Relaxed crystal structures

MnAlSi (F222), relaxed in PBE:
{"group": "F222", "cell": {"a": 8.427, "b": 4.493, "c": 7.765}, "sites": [["Mn", "4a", 0, 0, 0], ["Mn", "4c", 0.25, 0.25, 0.25], ["Al", "8g", 0, 0, 0.3298], ["Si", "8h", 0.25, 0.25, 0.5779]]}

MnAlSi (I4mm), relaxed in PBE:
{"group": "I4mm", "cell": {"a": 3.03, "c": 7.979}, "sites": [["Mn", "2a", 0, 0, 0], ["Al", "2a", 0, 0, 0.326], ["Si", "2a", 0, 0, 0.6415]]}

MnAlSi (P4/nmm), relaxed in PBE:
{"group": "P4/nmm", "origin": 2, "cell": {"a": 3.027, "c": 8.02}, "sites": [["Mn", "2c", 0.25, 0.25, 0.2759], ["Al", "2c", 0.25, 0.25, 0.8994], ["Si", "2c", 0.25, 0.25, 0.5845]]}

MnAlGe (P4/nmm), relaxed in PBE:
{"group": "P4/nmm", "origin": 2, "cell": {"a": 3.127, "c": 8.156}, "sites": [["Mn", "2c", 0.25, 0.25, 0.2602], ["Al", "2c", 0.25, 0.25, 0.9091], ["Ge", "2c", 0.25, 0.25, 0.5953]]}

MnAlSi (P4/mmm), relaxed in PBE:
{"group": "P4/mmm", "cell": {"a": 3.062, "c": 7.827}, "sites": [["Mn", "1a", 0, 0, 0], ["Mn", "1d", 0.5, 0.5, 0.5], ["Al", "2h", 0.5, 0.5, 0.1596], ["Si", "2g", 0, 0, 0.3386]]}

MnAlSi (P4/nmm), relaxed in PBE:
{"group": "P4/nmm", "origin": 2, "cell": {"a": 3.027, "c": 16.046}, "sites": [["Mn", "2c", 0.25, 0.25, 0.1392], ["Mn", "2c", 0.25, 0.25, 0.6117], ["Al", "2c", 0.25, 0.25, 0.9496], ["Al", "2c", 0.25, 0.25, 0.3], ["Si", "2c", 0.25, 0.25, 0.7921], ["Si", "2c", 0.25, 0.25, 0.4575]]}

MnAlSi (P4mm), relaxed in PBE:
{"group": "P4mm", "cell": {"a": 3.046, "c": 15.864}, "sites": [["Mn", "1a", 0, 0, 0], ["Al", "1b", 0.5, 0.5, 0.0758], ["Si", "1a", 0, 0, 0.1634], ["Mn", "1b", 0.5, 0.5, 0.247], ["Si", "1a", 0, 0, 0.322], ["Al", "1b", 0.5, 0.5, 0.413], ["Mn", "1a", 0, 0, 0.4977], ["Si", "1b", 0.5, 0.5, 0.571], ["Si", "1a", 0, 0, 0.6562], ["Mn", "1b", 0.5, 0.5, 0.7238], ["Al", "1a", 0, 0, 0.8164], ["Al", "1b", 0.5, 0.5, 0.9167]]}

MnAlSi (Amm2), relaxed in PBE:
{"group": "Amm2", "cell": {"a": 4.286, "b": 4.299, "c": 23.949}, "sites": [["Mn", "2a", 0, 0, 0], ["Mn", "2b", 0.5, 0, 0.4996], ["Al", "2b", 0.5, 0, 0.0607], ["Al", "2a", 0, 0, 0.5606], ["Al", "2a", 0, 0, 0.1269], ["Al", "2b", 0.5, 0, 0.6282], ["Mn", "2b", 0.5, 0, 0.1839], ["Mn", "2a", 0, 0, 0.6847], ["Si", "2a", 0, 0, 0.2305], ["Al", "2b", 0.5, 0, 0.7338], ["Al", "2b", 0.5, 0, 0.2921], ["Si", "2a", 0, 0, 0.7932], ["Mn", "2a", 0, 0, 0.3496], ["Mn", "2b", 0.5, 0, 0.8493], ["Si", "2b", 0.5, 0, 0.3978], ["Si", "2a", 0, 0, 0.8983], ["Si", "2a", 0, 0, 0.4546], ["Si", "2b", 0.5, 0, 0.9547]]}
